Relaxed structures: MgTl2SiSe4

In MgTl2SiSe4, every Mg atom was replaced by Ca, Zn or Cd. Each began in the structure of MgTl2SiSe4, and the atoms and the lattice relaxed within its symmetry.

CaTl2SiSe4 (I-42m), relaxed in PBEsol (our DFT code):
{"group": "I-42m", "cell": {"a": 7.809, "c": 7.001}, "sites": [["Ca", "2a", 0, 0, 0], ["Se", "8i", 0.1689, 0.1689, 0.6929], ["Si", "2b", 0, 0, 0.5], ["Tl", "4c", 0, 0.5, 0]]}

CaTl2SiSe4 (I-42m), relaxed in r2SCAN (our DFT code):
{"group": "I-42m", "cell": {"a": 8.006, "c": 7.066}, "sites": [["Ca", "2a", 0, 0, 0], ["Se", "8i", 0.1641, 0.1641, 0.6913], ["Si", "2b", 0, 0, 0.5], ["Tl", "4c", 0, 0.5, 0]]}

ZnTl2SiSe4 (I-42m), relaxed in PBEsol (our DFT code):
{"group": "I-42m", "cell": {"a": 7.94, "c": 6.319}, "sites": [["Se", "8i", 0.1599, 0.1599, 0.7283], ["Si", "2b", 0, 0, 0.5], ["Tl", "4c", 0, 0.5, 0], ["Zn", "2a", 0, 0, 0]]}

ZnTl2SiSe4 (I-42m), relaxed in r2SCAN (our DFT code):
{"group": "I-42m", "cell": {"a": 8.111, "c": 6.396}, "sites": [["Se", "8i", 0.1556, 0.1556, 0.7265], ["Si", "2b", 0, 0, 0.5], ["Tl", "4c", 0, 0.5, 0], ["Zn", "2a", 0, 0, 0]]}

ZnTl2SiSe4 (I-42m), relaxed in SOGGA11 (VASP) (doubtful: it relaxed to a cell whose proportions differ from the given one's by over 8%):
{"group": "I-42m", "cell": {"a": 9.392, "c": 6.727}, "sites": [["Se", "8i", 0.133, 0.133, 0.7208], ["Si", "2b", 0, 0, 0.5], ["Tl", "4c", 0, 0.5, 0], ["Zn", "2a", 0, 0, 0]]}

CdTl2SiSe4 (I-42m), relaxed in PBEsol (our DFT code):
{"group": "I-42m", "cell": {"a": 7.934, "c": 6.619}, "sites": [["Cd", "2a", 0, 0, 0], ["Se", "8i", 0.1642, 0.1642, 0.7096], ["Si", "2b", 0, 0, 0.5], ["Tl", "4c", 0, 0.5, 0]]}

CdTl2SiSe4 (I-42m), relaxed in r2SCAN (our DFT code):
{"group": "I-42m", "cell": {"a": 8.101, "c": 6.718}, "sites": [["Cd", "2a", 0, 0, 0], ["Se", "8i", 0.1598, 0.1598, 0.7074], ["Si", "2b", 0, 0, 0.5], ["Tl", "4c", 0, 0.5, 0]]}

CdTl2SiSe4 (I-42m), relaxed in SOGGA11 (VASP) (doubtful: it relaxed to a cell whose proportions differ from the given one's by over 8%):
{"group": "I-42m", "cell": {"a": 9.434, "c": 7.137}, "sites": [["Cd", "2a", 0, 0, 0], ["Se", "8i", 0.1352, 0.1352, 0.7021], ["Si", "2b", 0, 0, 0.5], ["Tl", "4c", 0, 0.5, 0]]}

CdTl2SiSe4 (I-42m), held on the lattice of MgTl2SiSe4, relaxed in HSE06 (our DFT code):
{"group": "I-42m", "cell": {"a": 8.15, "c": 6.565}, "sites": [["Cd", "2a", 0, 0, 0], ["Se", "8i", 0.16, 0.16, 0.7073], ["Si", "2b", 0, 0, 0.5], ["Tl", "4c", 0, 0.5, 0]]}

CdTl2SiSe4 (I-42m), held on the lattice of MgTl2SiSe4, relaxed in PBEsol (our DFT code):
{"group": "I-42m", "cell": {"a": 7.942, "c": 6.495}, "sites": [["Cd", "2a", 0, 0, 0], ["Se", "8i", 0.1653, 0.1653, 0.7098], ["Si", "2b", 0, 0, 0.5], ["Tl", "4c", 0, 0.5, 0]]}

CdTl2SiSe4 (I-42m), held on the lattice of MgTl2SiSe4, relaxed in r2SCAN (our DFT code):
{"group": "I-42m", "cell": {"a": 8.128, "c": 6.543}, "sites": [["Cd", "2a", 0, 0, 0], ["Se", "8i", 0.1611, 0.1611, 0.7077], ["Si", "2b", 0, 0, 0.5], ["Tl", "4c", 0, 0.5, 0]]}

CdTl2SiSe4 (I-42m), held on the lattice of MgTl2SiSe4, relaxed in SOGGA11 (VASP) (doubtful: it relaxed to a cell whose proportions differ from the given one's by over 8%):
{"group": "I-42m", "cell": {"a": 9.462, "c": 6.853}, "sites": [["Cd", "2a", 0, 0, 0], ["Se", "8i", 0.1372, 0.1372, 0.7024], ["Si", "2b", 0, 0, 0.5], ["Tl", "4c", 0, 0.5, 0]]}
